Relaxed surfaces of Sc4InSe6 (Cmcm)

Miller indices refer to the conventional cell with roughly a = 3.9 Å, b = 13.0 Å, c = 20.5 Å. A slab's termination, or an adsorbate's site, needn't be the most stable one. Unless it was free, the lattice is the bulk crystal's, which may come from another functional.

A (150) slab (10 In, 40 Sc and 60 Se atoms), relaxed in r2SCAN+rVV10 with the first 48 atoms held:
110
Lattice="11.6571 0 0 0 20.2424 0 0 0 28.3631" pbc="T T F"
In 6.434 15.182 11.75
Se 1.959 0 12.031
Se 1.959 10.121 12.031
In 9.14 5.061 12.313
Sc 4.541 10.951 12.409
Sc 4.541 19.412 12.409
Se 9.271 15.182 12.511
Se 0.026 3.149 12.631
Se 0.026 6.972 12.631
Se 7.142 11.794 12.814
Se 7.142 18.57 12.814
Sc 2.593 2.627 12.985
Sc 2.593 7.494 12.985
Sc 9.748 12.749 13.228
Sc 9.748 17.615 13.228
Se 5.199 1.673 13.399
Se 5.199 8.448 13.399
Se 0.658 13.27 13.582
Se 0.658 17.093 13.582
Se 3.07 5.061 13.702
Sc 7.801 0.83 13.804
Sc 7.801 9.291 13.804
In 3.202 15.182 13.9
Se 10.383 0 14.182
Se 10.383 10.121 14.182
In 5.907 5.061 14.463
Sc 1.308 10.951 14.559
Sc 1.308 19.412 14.559
Se 6.039 15.182 14.661
Se 8.45 3.149 14.781
Se 8.45 6.972 14.781
Se 3.909 11.794 14.964
Se 3.909 18.57 14.964
Sc 11.017 2.627 15.135
Sc 11.017 7.494 15.135
Sc 6.516 12.749 15.378
Sc 6.516 17.615 15.378
Se 1.967 1.673 15.549
Se 1.967 8.448 15.549
Se 9.083 13.27 15.732
Se 9.083 17.093 15.732
Se 11.494 5.061 15.853
Sc 4.568 0.83 15.955
Sc 4.568 9.291 15.955
In 11.626 15.182 16.05
Se 7.15 0 16.332
Se 7.15 10.121 16.332
In 2.674 5.061 16.613
In 1.418 15.182 7.489
Se 4.199 15.182 8.006
Se 2.184 11.78 8.562
Se 2.184 18.583 8.562
Se 7.202 12.967 8.873
Se 7.202 17.396 8.873
Sc 4.6 12.888 9.105
Sc 4.6 17.476 9.105
In 9.304 15.182 9.422
Sc 2.928 0.565 9.714
Sc 2.928 9.556 9.714
Se 5.389 0.024 9.89
Se 5.389 10.097 9.89
Se 0.791 15.182 10.275
Se 3.233 3.047 10.356
Se 3.233 7.074 10.356
Sc 7.835 11.07 10.419
Sc 7.835 19.293 10.419
Se 10.411 11.72 10.702
Se 10.411 18.643 10.702
Sc 5.763 2.557 11.012
Se 6.384 5.061 11.046
Sc 5.763 7.564 11.012
Sc 1.315 12.763 10.992
Sc 1.315 17.601 10.992
Se 8.411 1.618 11.186
Se 8.411 8.503 11.186
Se 3.875 13.326 11.551
Se 3.875 17.038 11.551
Sc 10.897 0.808 11.81
Sc 10.897 9.314 11.81
Sc 9.869 10.929 16.554
Sc 9.869 19.435 16.554
Se 5.233 3.204 16.813
Se 5.233 6.917 16.813
Se 0.698 11.739 17.177
Se 0.698 18.625 17.177
Se 2.725 15.182 17.317
Sc 7.793 2.642 17.371
Sc 7.793 7.48 17.371
Sc 3.346 12.679 17.351
Sc 3.346 17.685 17.351
Se 10.355 1.599 17.661
Se 10.355 8.522 17.661
Sc 1.274 0.949 17.944
Sc 1.274 9.172 17.944
Se 5.875 13.168 18.007
Se 5.875 17.195 18.007
Se 8.318 5.061 18.088
Se 3.719 10.145 18.473
Se 3.719 20.218 18.473
Sc 6.181 10.686 18.649
Sc 6.181 19.677 18.649
In 11.461 5.061 18.941
Sc 4.509 2.767 19.258
Sc 4.509 7.354 19.258
Se 1.907 2.846 19.49
Se 1.907 7.275 19.49
Se 6.925 1.659 19.801
Se 6.925 8.462 19.801
Se 4.91 5.061 20.357
In 7.69 5.061 20.874

A (152) slab (10 In, 40 Sc and 60 Se atoms), relaxed in r2SCAN+rVV10 with the first 68 atoms held:
110
Lattice="11.6571 0 0 -5.1914 20.6941 0 0 0 30.1724" pbc="T T F"
Se 3.891 15.505 11.742
Se 5.199 6.639 11.87
Se 7.142 10.034 11.993
Se 8.45 1.168 12.121
Sc 11.017 0.585 12.359
Sc 7.801 7.38 12.442
Se -2.386 13.41 12.4
Sc -1.909 10.881 12.596
Se -3.225 20.259 12.565
Sc -0.624 19.35 12.787
Se 8.45 4.908 12.915
Se -1.274 8.113 12.983
Se 1.959 18.46 12.983
Se 0.658 11.318 13.051
Sc 4.541 17.57 13.179
Sc -0.64 5.345 13.37
Se 7.142 16.661 13.401
Sc 1.308 8.847 13.524
Se -0.163 2.816 13.566
Sc -1.909 15.641 13.607
In 3.202 13.122 13.76
Se 0.658 15.058 13.845
Se 1.967 6.193 13.973
Se 3.909 9.587 14.096
Se 5.217 0.722 14.224
In 2.674 2.658 14.31
Sc 7.784 0.138 14.462
Sc 4.568 6.933 14.545
Se 6.039 12.964 14.503
Sc 6.516 10.435 14.699
Se 5.199 19.812 14.668
Sc -3.856 18.904 14.89
Se 5.217 4.461 15.018
Se 7.15 7.666 15.086
Se -1.274 18.013 15.086
Se -2.574 10.871 15.154
Sc 1.308 17.123 15.283
Sc 7.784 4.898 15.473
Se 3.909 16.214 15.504
Sc -1.925 8.4 15.628
Se 8.261 2.369 15.669
Sc 6.516 15.195 15.71
In -0.031 12.675 15.863
Se -2.574 14.611 15.948
Se -1.266 5.746 16.076
Se 0.676 9.14 16.199
Se 1.985 0.275 16.327
In 11.098 2.211 16.413
Sc 1.335 6.486 16.648
Se 2.806 12.517 16.606
Sc -0.64 20.385 16.565
Sc 3.283 9.988 16.802
Se 1.967 19.366 16.771
Sc 4.568 18.457 16.993
Se 1.985 4.015 17.122
Se 3.917 7.22 17.189
Se 7.15 17.567 17.189
Se 5.85 10.424 17.257
Sc -1.925 16.676 17.386
Sc 4.552 4.451 17.576
Se 0.676 15.768 17.607
Sc 6.499 7.953 17.731
Se 5.029 1.922 17.772
Sc 3.283 14.748 17.814
Se 5.85 14.164 18.052
Se 7.158 5.299 18.179
Se 9.101 8.693 18.303
Se 5.217 20.522 18.43
In 1.479 15.221 7.585
Se 4.226 14.728 7.959
Se 7.256 16.423 9.321
Se 2.111 17.728 9.271
In -2.177 14.419 9.549
Sc 4.658 16.743 9.54
Se 3.869 10.986 9.832
Se -1.174 10.3 9.936
Sc 3.751 13.495 10.13
Se 1.12 13.764 10.169
Sc -0.373 7.84 10.564
Sc 1.247 11.038 10.559
Se -0.449 5.39 10.721
Se 5.385 19.039 10.864
Sc 2.903 19.623 10.892
Se 2.043 8.449 10.961
Se -1.26 17.113 11.313
Sc -3.827 17.947 11.262
Sc 1.322 16.205 11.481
Sc 4.57 9.116 11.592
In 6.54 13.128 11.747
In 7.76 2.205 18.425
Sc 9.73 6.217 18.58
Sc -3.87 19.822 18.691
Sc 1.279 18.08 18.911
Se -1.288 18.914 18.859
Se 0.6 6.883 19.211
Sc 6.206 16.404 19.28
Se 3.724 16.987 19.308
Se 3.092 9.943 19.451
Sc 1.396 4.294 19.614
Sc 3.016 7.493 19.608
Se 1.523 1.569 20.004
Sc 10.549 1.837 20.042
Se 3.817 5.033 20.236
Se 10.431 4.347 20.341
In 4.82 0.913 20.624
Sc 4.451 19.284 20.633
Se 6.997 18.299 20.902
Se 1.852 19.603 20.851
Se 10.074 0.605 22.214
In 1.164 0.112 22.587
